Relaxed structures: amorphous SiO2/HfO2 with an oxide layer of 75% W and 25% La

Each slab has the added oxide between SiO2 below and HfO2 above. Learned potentials melted, quenched and relaxed it. DFT then relaxed only its middle, for up to 12 steps.

A slab (Hf24La2O117Si24W6), relaxed in r2SCAN:
173
Lattice="10.5 0 0 0 10.5 0 0 0 30" pbc="T T F"
O 8.124 0.929 5.004
O 7.974 6.078 5.148
O 9.106 3.44 5.205
O 7.489 8.835 5.221
O 5.513 0.102 5.317
O 0.269 1.223 5.276
Si 9.298 1.867 5.642
Si 7.098 10.354 5.666
O 2.879 0.58 5.816
O 4.642 2.486 5.909
Si 8.251 4.642 5.927
O 5.643 7.14 5.941
Si 7.268 7.373 5.902
O 6.774 4.021 6.126
O 1.047 9.253 6.081
Si 1.318 0.357 6.197
Si 4.408 0.924 6.201
O 4.247 4.987 6.163
O 2.831 7.26 6.26
Si 5.257 3.793 6.595
Si 4.265 6.544 6.584
Si 1.547 7.996 6.987
O 7.22 0.104 7.278
O 9.171 1.807 7.262
O 9.016 5.047 7.316
O 0.276 7.023 7.27
O 8.074 7.434 7.335
O 1.049 0.831 7.734
O 4.71 0.629 7.791
Si 9.333 6.546 7.89
O 5.75 8.758 8.094
O 5.366 3.629 8.208
O 4.401 6.579 8.206
Si 6.03 10.327 8.331
Si 10.263 1.562 8.415
O 2.059 8.61 8.395
O 2.837 3.448 8.768
O 0.208 3.057 8.876
Si 5.112 7.686 9.153
Si 4.322 3.332 9.395
O 9.318 6.668 9.496
O 9.709 0.726 9.664
Si 1.503 3.471 9.72
O 6.539 0.361 9.757
Si 2.518 8.731 9.922
O 4.12 8.634 10.013
O 6.091 6.961 10.189
O 4.319 1.958 10.336
O 1.392 4.946 10.327
O 2.075 10.187 10.438
O 4.788 4.422 10.501
O 1.983 7.491 10.784
O 9.73 8.9 10.828
O 1.64 2.355 10.883
Si 9.344 7.331 10.986
Si 9.605 10.477 11.1
Si 6.85 1.075 11.17
O 6.864 2.733 11.165
Si 1.424 6.125 11.43
Si 1.726 0.861 11.487
Si 5.818 3.933 11.657
O 8.198 0.438 11.757
Si 6.438 6.876 11.795
O 7.997 7.284 11.833
O 10.414 6.489 11.855
Si 4.351 1.657 11.952
O 0.29 0.469 12.096
O 5.615 0.639 12.186
O 6.427 5.273 12.262
O 3.006 0.97 12.499
O 4.825 3.063 12.68
O 2.304 5.657 12.696
O 5.543 7.821 12.696
La 5.23 9.255 14.421
O 9.293 1.996 14.478
O 3.358 4.083 14.531
W 2.401 5.831 14.606
O 3.334 7.296 14.704
O 4.384 1.413 14.849
O 6.585 3.023 14.795
O 0.695 6.14 14.825
O 1.788 9.679 15.062
O 7.162 0.218 15.162
W 4.735 3.074 15.19
O 6.806 7.626 15.298
W 7.883 1.816 15.425
O 8.213 5.149 15.845
O 5.461 5.213 15.945
W 6.986 6.299 16.419
O 2.475 5.366 16.497
O 4.125 9.267 16.546
W 2.318 9.394 16.67
O 1.369 2.598 16.819
O 4.548 3.089 16.955
O 8.266 2.156 17.139
La 10.376 5.315 17.103
O 1.519 7.904 17.356
Hf 4.121 5.284 17.594
O 8.235 6.997 17.642
O 1.682 0.209 17.7
O 5.691 6.607 17.952
W 1.461 2.138 18.48
O 9.356 4.202 18.852
O 10.259 1.547 18.994
O 1.239 3.889 18.975
O 3.268 6.573 19.035
O 6.629 1.23 19.143
O 3.236 1.627 19.093
O 10.439 6.529 19.143
O 6.666 3.811 19.211
O 3.879 4.138 19.152
Hf 8.349 2.491 19.265
O 6.811 8.808 19.298
O 3.314 9.11 19.293
O 10.302 9.094 19.307
Hf 1.549 7.823 19.535
Hf 8.692 7.837 19.479
Hf 4.97 7.868 19.525
Hf 5.054 2.473 19.59
Hf 10.4 4.903 20.571
O 5.196 6.274 20.74
O 8.363 6.281 20.654
Hf 6.777 10.35 20.725
Hf 3.178 0.023 20.78
Hf 10.286 0.014 20.768
O 8.52 1.038 20.779
O 1.482 1.068 20.765
Hf 6.823 5.012 20.834
Hf 3.199 5.123 20.806
O 1.573 6.335 20.93
O 4.968 1.008 20.993
O 8.581 3.712 21.187
O 5.072 9.002 21.222
O 8.538 9.042 21.214
O 1.565 9.051 21.217
O 5.066 3.701 21.276
O 1.609 3.87 21.322
O 3.31 4.931 22.88
O 6.809 4.932 22.883
O 10.313 4.922 22.882
O 3.309 10.179 22.875
O 6.809 10.179 22.877
O 10.309 10.172 22.879
O 3.31 2.404 23.076
O 6.813 2.406 23.07
O 10.312 2.396 23.073
O 10.31 7.646 23.064
O 3.311 7.653 23.077
O 6.809 7.653 23.076
Hf 1.56 3.518 23.365
Hf 5.061 3.522 23.361
Hf 8.564 3.52 23.364
Hf 1.559 8.766 23.357
Hf 5.059 8.77 23.363
Hf 8.561 8.769 23.358
Hf 3.309 0.931 24.461
Hf 6.81 0.935 24.46
Hf 10.309 0.929 24.464
Hf 3.309 6.181 24.466
Hf 6.809 6.185 24.467
Hf 10.31 6.184 24.462
O 1.563 4.889 24.836
O 5.058 4.891 24.835
O 8.56 4.891 24.835
O 1.559 10.137 24.829
O 5.057 10.141 24.832
O 8.559 10.139 24.831
O 1.558 2.078 24.893
O 5.062 2.082 24.885
O 8.56 2.081 24.89
O 1.555 7.331 24.888
O 5.06 7.333 24.894
O 8.564 7.333 24.887

A slab (Hf24La2O117Si24W6), relaxed in r2SCAN:
173
Lattice="10.5 0 0 0 10.5 0 0 0 31" pbc="T T F"
O 7.371 4.934 5.511
O 4.651 5.591 5.483
O 2.756 3.813 5.72
O 6.246 7.569 5.698
O 1.428 1.684 5.759
O 9.384 2.866 5.753
O 9.777 0.232 6.023
Si 6.162 5.963 6
O 4.251 1.66 6.185
Si 10.389 1.69 6.327
Si 8.045 3.649 6.34
Si 3.29 5.213 6.302
O 2.093 6.323 6.314
O 6.211 10.37 6.324
Si 2.782 2.344 6.407
O 6.855 2.518 6.363
O 8.3 8.687 6.471
Si 6.706 8.83 6.644
O 0.492 8.458 6.661
Si 5.757 1.38 6.798
Si 9.676 9.382 6.907
Si 1.117 7.121 7.353
O 6.214 5.723 7.606
O 8.59 4.231 7.78
O 3.717 4.89 7.832
O 10.267 6.33 7.839
O 10.495 1.789 7.959
O 2.528 2.356 8.026
O 6.161 8.542 8.141
O 5.701 1.542 8.411
O 9.468 9.701 8.477
O 0.676 4.146 8.643
Si 9.78 4.975 8.605
Si 5.046 5.304 8.638
O 2.06 7.514 8.624
Si 1.121 2.605 8.8
O 4.732 6.679 9.414
O 5.533 4.071 9.506
Si 5.751 7.923 9.564
Si 5.734 2.501 9.731
O 9.136 5.131 10.046
Si 9.23 9.828 10.069
O 7.802 0.084 10.162
Si 1.968 7.218 10.25
O 7.013 7.254 10.316
O 1.324 2.434 10.374
O 4.967 9.039 10.451
O 4.518 2.02 10.696
O 7.075 2.417 10.659
O 0.456 6.828 10.677
O 10.404 0.143 10.841
O 2.389 8.628 10.942
O 2.829 6.065 10.995
O 8.989 8.59 11.095
Si 9.986 5.689 11.299
Si 7.467 1.032 11.424
Si 7.903 7.529 11.641
Si 3.788 9.104 11.565
Si 1.199 3.098 11.848
O 0.293 4.459 11.947
Si 4.694 1.235 12.08
O 3.547 0.107 12.157
O 6.134 0.52 12.19
O 8.836 6.329 12.235
Si 10.237 0.573 12.433
O 8.656 1.04 12.501
O 2.623 3.536 12.459
O 0.552 1.942 12.744
Hf 3.142 5.445 12.829
O 6.856 7.904 12.808
O 4.178 8.237 12.873
O 5.017 5.922 13.345
O 4.692 2.231 13.381
O 0.21 9.976 13.494
Si 5.48 7.469 13.564
O 1.872 6.33 14.015
O 2.472 1.296 14.886
W 3.694 2.546 14.877
O 3.175 4.293 14.944
O 5.617 7.951 15.078
La 1.634 9.558 15.153
Hf 2.168 5.899 15.938
O 3.047 7.726 15.918
O 4.865 2.28 16.121
O 0.477 4.848 16.289
O 8.934 10.399 16.717
Hf 4.763 8.304 16.823
O 4.181 10.175 16.837
O 8.169 3.496 17.084
O 3.635 5.221 17.332
O 1.072 10.431 17.255
O 8.851 6.152 17.428
O 2.732 2.296 17.471
O 0.1 2.604 17.494
W 9.605 4.525 17.463
O 1.106 7.121 17.5
O 5.826 6.608 17.645
O 6.699 8.92 17.631
O 6.637 1.213 17.664
W 7.876 10.32 18.042
Hf 4.449 1.156 18.109
W 1.262 1.436 18.177
W 5.085 5.063 18.416
O 5.248 3.176 18.648
O 3.488 8.03 18.647
Hf 7.591 7.231 18.818
Hf 7.308 2.843 18.855
O 6.95 4.966 19.009
W 1.865 7.444 19.085
O 9.74 4.34 19.232
O 8.684 9.015 19.177
O 2.785 0.782 19.387
O 8.443 1.145 19.361
O 5.399 0.221 19.63
O 0.445 1.379 19.863
O 4.503 5.701 19.904
O 1.887 5.828 19.877
O 0.946 8.553 20.102
O 8.938 6.59 20.198
O 6.592 7.86 20.467
O 7.793 3.09 20.824
O 2.51 2.986 21.063
Hf 8.908 4.832 21.245
Hf 2.03 1.136 21.316
Hf 9.193 1.612 21.357
Hf 5.452 9.913 21.375
La 9.315 8.446 21.535
Hf 1.888 4.715 21.602
Hf 5.34 6.631 21.612
O 4.364 8.286 21.593
O 10.263 3.212 21.68
O 7.412 0.004 21.954
O 0.139 0.233 22.037
O 3.749 0.361 22.012
O 3.643 5.49 22.12
O 7.175 5.607 22.052
O 0.127 5.681 22.059
O 1.95 1.681 23.688
O 5.445 1.679 23.682
O 8.954 1.682 23.68
O 1.951 6.929 23.684
O 5.448 6.93 23.684
O 8.951 6.933 23.682
O 1.949 4.407 23.878
O 5.446 4.409 23.873
O 8.947 4.41 23.875
O 1.951 9.656 23.876
O 5.447 9.658 23.88
O 8.95 9.662 23.876
Hf 0.202 0.278 24.169
Hf 3.698 0.277 24.173
Hf 7.198 0.276 24.167
Hf 0.198 5.527 24.168
Hf 3.697 5.528 24.169
Hf 7.197 5.527 24.167
Hf 1.948 2.943 25.27
Hf 5.446 2.942 25.263
Hf 8.948 2.941 25.262
Hf 1.949 8.192 25.267
Hf 5.448 8.191 25.268
Hf 8.949 8.194 25.264
O 0.198 1.653 25.639
O 3.699 1.654 25.642
O 7.199 1.652 25.633
O 0.199 6.904 25.636
O 3.698 6.902 25.639
O 7.2 6.903 25.636
O 0.196 4.094 25.693
O 3.698 4.095 25.695
O 7.195 4.092 25.689
O 0.199 9.345 25.694
O 3.697 9.344 25.7
O 7.199 9.343 25.693

A slab (Hf24La2O117Si24W6), relaxed in r2SCAN:
173
Lattice="10.5 0 0 0 10.5 0 0 0 31" pbc="T T F"
O 0.847 8.879 5.427
O 0.932 1.259 5.643
O 0.265 6.257 5.754
O 2.784 7.264 5.769
Si 1.23 7.497 6.197
O 1.045 3.868 6.348
Si 0.783 10.255 6.278
O 8.918 4.305 6.416
O 5.348 8.243 6.379
O 4.71 5.647 6.507
Si 4.135 7.156 6.626
Si 10.377 4.962 6.661
Si 1.398 2.364 6.772
O 9.794 10.191 6.874
O 8.168 1.87 6.998
O 2.973 2.084 7.073
O 4.761 0.127 7.163
O 6.418 3.913 7.194
O 2.071 10.156 7.296
Si 7.937 3.423 7.371
Si 5.804 9.42 7.447
O 7.31 9.97 7.379
Si 8.584 0.428 7.621
Si 3.33 0.616 7.703
Si 5.347 4.935 7.823
O 1.03 7.616 7.827
O 0.608 2.029 8.153
O 10.328 5.417 8.223
O 3.703 7.353 8.185
O 4.253 4.157 8.732
O 5.888 6.121 8.845
O 8.192 3.64 8.944
Si 0.256 6.779 8.992
O 5.713 8.797 8.951
O 9.165 0.664 9.143
Si 4.938 7.411 9.242
O 3.46 0.611 9.31
Si 0.023 1.451 9.535
O 9.502 7.554 9.731
Si 4.041 3.59 10.234
O 1.251 6.39 10.253
O 1.087 0.586 10.37
O 5.363 2.694 10.374
O 10.159 2.724 10.416
Si 8.733 3.452 10.466
Si 2.651 1.024 10.632
O 2.752 2.676 10.593
O 4.475 7.404 10.75
O 3.929 4.837 11.297
Si 9.135 7.96 11.282
O 6.359 0.448 11.354
O 7.724 2.607 11.367
O 9.078 4.721 11.431
O 8.524 9.434 11.517
Si 6.23 2.045 11.559
O 3.222 0.243 11.879
Si 4.123 6.319 11.869
Si 1.17 6.636 11.863
O 7.974 6.986 11.935
O 0.102 7.873 12.067
Si 7.189 9.975 12.315
O 2.691 6.922 12.456
O 6.199 8.723 12.663
O 0.633 5.451 12.798
Si 9.793 4.544 12.889
O 5.402 6.29 12.891
O 5.585 2.448 12.951
Si 6.74 7.248 12.979
O 10.278 3.056 13.201
O 7.568 0.11 13.733
La 2.501 9.782 13.738
O 1.72 1.326 13.983
O 8.818 5.011 14.13
Si 0.437 2.171 14.392
O 7.379 7.173 14.478
La 4.994 3.128 14.91
O 9.784 1.23 14.953
O 1.035 8.376 15.29
O 1.03 3.341 15.479
O 6.282 5.036 15.513
O 4.043 9.683 15.463
Hf 8.118 0.346 15.601
W 8.02 5.829 15.645
O 6.852 2.065 15.993
O 9.004 9.151 16.198
O 9.495 6.684 16.267
O 3.547 2.067 16.404
O 3.598 4.61 16.362
W 0.06 8.395 16.735
O 6.475 9.999 16.714
O 8.635 4.233 16.773
W 2.206 3.13 16.89
O 4.528 7.533 17.139
W 4.804 9.363 17.057
O 7.08 6.57 17.217
O 8.901 1.429 17.296
Hf 5.058 5.597 17.302
W 7.763 2.789 17.437
O 0.676 9.827 17.584
O 1.298 1.824 17.696
O 6.184 3.91 17.813
O 1.164 7.283 17.985
O 3.827 10.225 18.182
O 2.008 4.221 18.37
O 9.41 7.946 18.922
Hf 7.5 7.505 18.998
O 5.989 8.853 19.166
Hf 0.603 0.615 19.264
O 7.583 2.449 19.256
O 4.872 5.54 19.375
O 9.208 0.09 19.591
O 10.145 2.418 19.719
O 4.89 2.516 19.704
O 10.455 5.552 19.788
O 7.577 5.693 19.824
W 0.76 7.313 19.766
Hf 6.249 3.931 19.964
Hf 1.116 3.72 20.135
O 0.877 9.127 20.156
O 2.044 1.729 20.326
O 2.32 6.772 20.451
O 7.635 8.087 21.016
Hf 8.716 1.834 21.113
Hf 5.944 9.331 21.107
Hf 3.777 2.183 21.206
O 2.713 4.106 21.237
Hf 3.971 5.802 21.223
Hf 9.261 9.325 21.162
Hf 8.977 5.424 21.3
O 7.816 3.715 21.377
O 7.553 0.173 21.453
O 10.167 7.355 21.543
O 4.861 0.466 21.671
O 5.159 4.144 21.716
O 5.036 7.505 21.686
O 10.265 0.565 21.768
O 10.365 4.034 21.766
O 3.818 2.246 23.36
O 9.065 2.244 23.356
O 3.813 5.738 23.362
O 9.062 5.738 23.363
O 3.816 9.237 23.363
O 9.065 9.235 23.361
O 1.091 2.24 23.556
O 6.342 2.239 23.552
O 1.088 5.739 23.565
O 6.339 5.738 23.559
O 1.091 9.237 23.559
O 6.34 9.238 23.556
Hf 5.229 0.489 23.845
Hf 10.479 0.489 23.843
Hf 5.225 3.988 23.844
Hf 10.475 3.989 23.849
Hf 5.225 7.486 23.846
Hf 10.476 7.488 23.852
Hf 2.563 2.24 24.944
Hf 7.813 2.24 24.94
Hf 2.562 5.737 24.948
Hf 7.811 5.737 24.946
Hf 2.562 9.237 24.947
Hf 7.811 9.237 24.944
O 3.856 0.491 25.315
O 9.104 0.491 25.31
O 3.854 3.988 25.318
O 9.104 3.987 25.32
O 3.853 7.488 25.316
O 9.103 7.488 25.322
O 1.416 0.49 25.37
O 6.665 0.49 25.369
O 1.413 3.987 25.375
O 6.663 3.987 25.369
O 1.413 7.491 25.379
O 6.663 7.489 25.372
